Relaxed crystal structures

Pr3Pt2 (R-3), relaxed in r2SCAN+rVV10:
{"group": "R-3", "cell": {"a": 9, "c": 17.136}, "sites": [["Pr", "3a", 0, 0, 0], ["Pr", "6c", 0, 0, 0.1996], ["Pr", "18f", 0.0119, 0.2569, 0.5919], ["Pt", "18f", 0.0182, 0.6123, 0.57]]}

PrPtSb (P63mc), relaxed in r2SCAN+rVV10:
{"group": "P6_3mc", "cell": {"a": 4.534, "c": 8.249}, "sites": [["Pr", "2a", 0, 0, 0], ["Pt", "2b", "1/3", "2/3", 0.2829], ["Sb", "2b", "1/3", "2/3", 0.7401]]}

PrPt (Cmcm), relaxed in r2SCAN+rVV10:
{"group": "Cmcm", "cell": {"a": 3.931, "b": 10.886, "c": 4.543}, "sites": [["Pr", "4c", 0, 0.1373, 0.25], ["Pt", "4c", 0, 0.4127, 0.25]]}

Pr2PtSi3 (P6/mmm), relaxed in r2SCAN+rVV10:
{"group": "P6/mmm", "cell": {"a": 8.217, "c": 4.343}, "sites": [["Pr", "1a", 0, 0, 0], ["Pr", "3f", 0.5, 0, 0], ["Pt", "2d", "1/3", "2/3", 0.5], ["Si", "6m", 0.1664, 0.3328, 0.5]]}

Pr2Pt2Te (R-3m), relaxed in r2SCAN+rVV10:
{"group": "R-3m", "cell": {"a": 4.394, "c": 24.368}, "sites": [["Te", "3a", 0, 0, 0], ["Pr", "6c", 0, 0, 0.4207], ["Pt", "6c", 0, 0, 0.1817]]}

SrPr4Pt5 (Cmcm), relaxed in r2SCAN+rVV10:
{"group": "Cmcm", "cell": {"a": 3.972, "b": 54.81, "c": 4.505}, "sites": [["Sr", "4c", 0, 0.0275, 0.25], ["Pt", "4c", 0, 0.4822, 0.25], ["Pr", "4c", 0, 0.628, 0.25], ["Pr", "4c", 0, 0.4277, 0.25], ["Pt", "4c", 0, 0.0849, 0.25], ["Pt", "4c", 0, 0.8818, 0.25], ["Pr", "4c", 0, 0.2277, 0.25], ["Pr", "4c", 0, 0.827, 0.25], ["Pt", "4c", 0, 0.683, 0.25], ["Pt", "4c", 0, 0.2824, 0.25]]}

Sr2Pr5Pt7 (Cmcm), relaxed in r2SCAN+rVV10:
{"group": "Cmcm", "cell": {"a": 3.996, "b": 76.775, "c": 4.499}, "sites": [["Pr", "4c", 0, 0.0195, 0.25], ["Pt", "4c", 0, 0.4877, 0.25], ["Pr", "4c", 0, 0.5903, 0.25], ["Pr", "4c", 0, 0.4487, 0.25], ["Pt", "4c", 0, 0.0585, 0.25], ["Pt", "4c", 0, 0.9169, 0.25], ["Pr", "4c", 0, 0.1622, 0.25], ["Pr", "4c", 0, 0.8777, 0.25], ["Pt", "4c", 0, 0.6293, 0.25], ["Pt", "4c", 0, 0.3472, 0.25], ["Sr", "4c", 0, 0.7339, 0.25], ["Sr", "4c", 0, 0.3062, 0.25], ["Pt", "4c", 0, 0.2007, 0.25], ["Pt", "4c", 0, 0.7755, 0.25]]}

PrPtAs (P63/mmc), relaxed in r2SCAN+rVV10:
{"group": "P6_3/mmc", "cell": {"a": 4.327, "c": 16.092}, "sites": [["Pr", "2a", 0, 0, 0], ["Pr", "2b", 0, 0, 0.25], ["Pt", "4f", "1/3", "2/3", 0.1294], ["As", "4f", "1/3", "2/3", 0.621]]}

BaPr4Pt5 (Cmcm), relaxed in r2SCAN+rVV10:
{"group": "Cmcm", "cell": {"a": 3.976, "b": 54.979, "c": 4.596}, "sites": [["Ba", "4c", 0, 0.0285, 0.25], ["Pt", "4c", 0, 0.4792, 0.25], ["Pr", "4c", 0, 0.6299, 0.25], ["Pr", "4c", 0, 0.4244, 0.25], ["Pt", "4c", 0, 0.0874, 0.25], ["Pt", "4c", 0, 0.8799, 0.25], ["Pr", "4c", 0, 0.228, 0.25], ["Pr", "4c", 0, 0.8258, 0.25], ["Pt", "4c", 0, 0.6842, 0.25], ["Pt", "4c", 0, 0.282, 0.25]]}

SrPr2Pt3 (Cmcm), relaxed in r2SCAN+rVV10:
{"group": "Cmcm", "cell": {"a": 4.005, "b": 98.766, "c": 4.499}, "sites": [["Sr", "4c", 0, 0.0159, 0.25], ["Pt", "4c", 0, 0.4913, 0.25], ["Sr", "4c", 0, 0.572, 0.25], ["Sr", "4c", 0, 0.4592, 0.25], ["Pt", "4c", 0, 0.0483, 0.25], ["Pt", "4c", 0, 0.9333, 0.25], ["Pr", "4c", 0, 0.1276, 0.25], ["Pr", "4c", 0, 0.9034, 0.25], ["Pt", "4c", 0, 0.6039, 0.25], ["Pt", "4c", 0, 0.3779, 0.25], ["Pr", "4c", 0, 0.6827, 0.25], ["Pr", "4c", 0, 0.3476, 0.25], ["Pt", "4c", 0, 0.158, 0.25], ["Pt", "4c", 0, 0.8229, 0.25], ["Pr", "4c", 0, 0.2377, 0.25], ["Pr", "4c", 0, 0.7926, 0.25], ["Pt", "4c", 0, 0.713, 0.25], ["Pt", "4c", 0, 0.2679, 0.25]]}

SrPr4Pt5 (Cmcm), relaxed in BEEF-vdW:
{"group": "Cmcm", "cell": {"a": 3.99, "b": 55.585, "c": 4.646}, "sites": [["Sr", "4c", 0, 0.0274, 0.25], ["Pt", "4c", 0, 0.4806, 0.25], ["Pr", "4c", 0, 0.6282, 0.25], ["Pr", "4c", 0, 0.4267, 0.25], ["Pt", "4c", 0, 0.0849, 0.25], ["Pt", "4c", 0, 0.8811, 0.25], ["Pr", "4c", 0, 0.2276, 0.25], ["Pr", "4c", 0, 0.8266, 0.25], ["Pt", "4c", 0, 0.6828, 0.25], ["Pt", "4c", 0, 0.2819, 0.25]]}

Sr2Pr5Pt7 (Pnma), relaxed in r2SCAN+rVV10:
{"group": "Pnma", "cell": {"a": 52.936, "b": 4.484, "c": 5.823}, "sites": [["Pr", "4c", 0.0261, 0.25, 0.1399], ["Sr", "4c", 0.169, 0.25, 0.1463], ["Pr", "4c", 0.3115, 0.25, 0.141], ["Sr", "4c", 0.4542, 0.25, 0.1475], ["Pr", "4c", 0.5974, 0.25, 0.1182], ["Pr", "4c", 0.74, 0.25, 0.1386], ["Pr", "4c", 0.8825, 0.25, 0.119], ["Pt", "4c", 0.0046, 0.25, 0.6578], ["Pt", "4c", 0.1487, 0.25, 0.6535], ["Pt", "4c", 0.2899, 0.25, 0.6513], ["Pt", "4c", 0.4337, 0.25, 0.6543], ["Pt", "4c", 0.5801, 0.25, 0.6256], ["Pt", "4c", 0.7209, 0.25, 0.6581], ["Pt", "4c", 0.8652, 0.25, 0.6269]]}
